Relaxed structures: W(110) on V-ended V2AlC(0001) (211 MAX structure)

The metal film is strained to fit the substrate, and the learned potential PET-MAD placed it. DFT then relaxed the substrate's upper half and the film's two nearest planes, with the rest of the film rigid.

The substrate's slab alone (20 Al, 20 C and 40 V atoms), relaxed in r2SCAN+rVV10:
80
Lattice="-1.44 7.4824 0 -8.6399 -4.9883 0 0 0 31.022" pbc="T T F"
Al -8.639 -3.327 5.5
Al -7.199 -0.833 5.5
Al -4.319 -0.833 5.5
Al -8.639 1.662 5.5
Al -5.759 1.662 5.5
Al -2.879 1.662 5.5
Al -7.199 4.156 5.5
Al -4.319 4.156 5.5
Al -1.439 4.156 5.5
Al -2.879 6.65 5.5
V -7.2 -4.157 7.651
V -8.64 -1.663 7.651
V -5.76 -1.663 7.651
V -2.88 -1.663 7.651
V -7.2 0.831 7.651
V -4.32 0.832 7.651
V -1.44 0.832 7.651
V -5.76 3.326 7.651
V -2.88 3.326 7.651
V -1.44 5.82 7.651
C -7.2 -2.494 8.779
C -4.32 -2.494 8.779
C -8.64 0 8.779
C -5.76 0 8.779
C -2.88 0 8.779
C 0 0 8.779
C -7.2 2.494 8.779
C -4.32 2.494 8.779
C -1.44 2.494 8.779
C -2.88 4.988 8.779
V -8.64 -3.326 9.905
V -5.76 -3.326 9.905
V -7.2 -0.831 9.905
V -4.32 -0.831 9.905
V -1.44 -0.831 9.905
V -8.64 1.663 9.905
V -5.76 1.663 9.905
V -2.88 1.663 9.905
V -4.32 4.157 9.905
V -1.44 4.157 9.905
Al -7.2 -4.157 12.056
Al -8.64 -1.663 12.056
Al -5.76 -1.663 12.056
Al -2.88 -1.663 12.056
Al -7.2 0.831 12.056
Al -4.32 0.831 12.056
Al -1.44 0.831 12.056
Al -5.76 3.325 12.056
Al -2.88 3.325 12.056
Al -1.44 5.82 12.056
V -8.642 -3.327 14.214
V -5.762 -3.327 14.214
V -7.202 -0.833 14.214
V -4.322 -0.833 14.214
V -1.442 -0.833 14.214
V -8.642 1.661 14.214
V -5.762 1.661 14.214
V -2.882 1.661 14.214
V -4.322 4.155 14.214
V -1.442 4.155 14.214
C -7.202 -2.496 15.363
C -4.322 -2.496 15.363
C -8.642 -0.002 15.363
C -5.762 -0.002 15.363
C -2.882 -0.002 15.363
C -0.002 -0.002 15.363
C -7.202 2.492 15.363
C -4.322 2.492 15.363
C -1.442 2.492 15.363
C -2.882 4.986 15.363
V -8.642 -1.665 16.409
V -5.762 -1.665 16.409
V -7.202 0.829 16.409
V -4.322 0.829 16.409
V -1.442 0.829 16.409
V -8.642 3.323 16.409
V -5.762 3.323 16.409
V -2.882 3.323 16.409
V -4.322 5.817 16.409
V -1.442 5.817 16.409

The strained film alone (40 W atoms), relaxed in r2SCAN+rVV10:
40
Lattice="-1.44 7.4824 0 -8.6399 -4.9883 0 0 0 31.022" pbc="T T F"
W -7.755 -3.398 18.771
W -5.019 -2.65 18.771
W -7.323 -0.655 18.771
W -4.587 0.093 18.771
W -1.851 0.842 18.771
W -9.627 1.34 18.771
W -6.891 2.089 18.771
W -4.155 2.837 18.771
W -1.419 3.585 18.771
W -3.723 5.58 18.771
W -8.905 -2.401 20.904
W -6.169 -1.653 20.904
W -3.433 -0.905 20.904
W -0.697 -0.157 20.904
W -8.473 0.342 20.904
W -5.737 1.091 20.904
W -3.001 1.839 20.904
W -8.041 3.086 20.904
W -5.305 3.834 20.904
W -2.569 4.582 20.904
W -7.752 -3.398 23.143
W -5.016 -2.65 23.143
W -7.32 -0.654 23.143
W -4.584 0.094 23.143
W -1.848 0.842 23.143
W -9.624 1.341 23.143
W -6.888 2.089 23.143
W -4.152 2.837 23.143
W -1.416 3.586 23.143
W -3.72 5.581 23.143
W -8.904 -2.4 25.378
W -6.168 -1.652 25.378
W -3.432 -0.904 25.378
W -0.696 -0.156 25.378
W -8.472 0.343 25.378
W -5.736 1.092 25.378
W -3 1.84 25.378
W -8.04 3.087 25.378
W -5.304 3.835 25.378
W -2.568 4.583 25.378
